Relaxed point defects in CoNbO4 (I41md)

Each is one defect in a periodic cell, named by the atoms that it adds and removes. Nearby atoms may have rearranged, and its site needn't be the most stable one. Unless it was free, the lattice is the bulk crystal's, which may come from another functional.

One O vacancy (Co16Nb16O63), relaxed in r2SCAN:
95
Lattice="6.4825 -6.4825 5.833 6.4825 6.4825 5.833 -6.4825 6.4825 5.833" pbc="T T T"
O 1.279 0.092 1.463
O 0 1.914 2.955
O 4.546 -3.277 4.347
O -2.013 3.2 4.332
O 2.013 3.2 4.332
O 4.528 3.249 4.343
O 1.355 -0.024 4.403
Co 3.276 -0.029 4.388
Nb 0 3.212 4.421
O 3.265 -1.283 5.782
O 3.291 1.231 5.779
O 0 4.529 5.838
O -3.257 5.214 5.795
O 3.257 5.214 5.795
Co 0 6.463 5.85
Co 0 0.01 5.866
O 0 1.907 5.865
Nb 3.228 3.221 5.931
O 6.482 4.489 5.948
O 5.242 -0.053 7.243
O 7.723 -0.053 7.243
O 1.258 0.011 7.244
O -1.259 6.496 7.235
O 1.259 6.496 7.235
O 4.522 -3.309 7.329
O -1.902 3.203 7.292
Co 0 3.21 7.26
O 1.902 3.203 7.292
O 4.574 3.207 7.304
Co 6.482 3.185 7.333
O 5.204 6.574 7.296
Co 6.482 -3.189 7.377
Nb 3.259 -0.028 7.387
Nb -3.294 6.465 7.408
Nb 3.294 6.465 7.408
O 0 4.6 8.516
O 3.273 1.312 8.749
O 9.692 1.312 8.749
O 0 2.008 8.737
O 6.482 1.984 8.732
O 6.482 4.479 8.68
O 0 8.557 8.668
O 6.482 -1.921 8.85
O 3.248 -1.35 8.759
O 9.717 -1.35 8.759
Co 3.239 3.203 8.77
Co 9.726 3.203 8.77
O -3.22 5.116 8.752
O 3.22 5.116 8.752
Nb 0 6.691 8.752
O -3.159 7.796 8.772
O 3.159 7.796 8.772
Co -3.196 9.706 8.776
Co 3.196 9.706 8.776
Nb 0 0.004 8.853
Nb 6.482 0.024 8.882
Nb 6.482 6.441 8.902
Nb 0 3.559 9.993
O 1.379 0.047 10.167
Co 3.256 -0.009 10.217
O 5.149 0.009 10.238
O 7.816 0.009 10.238
Co 9.709 -0.009 10.217
O 1.936 3.206 10.18
O 4.499 3.235 10.152
O 8.466 3.235 10.152
O -1.286 6.417 10.179
O 1.286 6.417 10.179
Co 3.207 6.453 10.221
O 5.128 6.458 10.236
O 1.955 9.731 10.176
Nb 6.482 3.24 10.325
Nb 0 9.739 10.377
O 3.256 1.245 11.609
O 9.709 1.245 11.609
O 3.217 5.199 11.615
O 3.192 7.713 11.612
Co 0 12.857 11.62
O 6.482 1.919 11.681
O 0 4.452 11.651
O 6.482 4.6 11.671
Co 0 6.428 11.66
O 0 8.329 11.66
Nb 3.246 3.21 11.773
Nb 9.719 3.21 11.773
Nb 3.254 9.703 11.764
O 4.594 3.267 13.124
Co 6.482 3.306 13.129
O 8.371 3.267 13.124
O 5.224 6.494 13.077
O 1.908 9.69 13.137
O 1.96 3.174 13.162
Nb 3.223 6.454 13.22
O 6.482 4.512 14.563
O 5.104 6.53 16
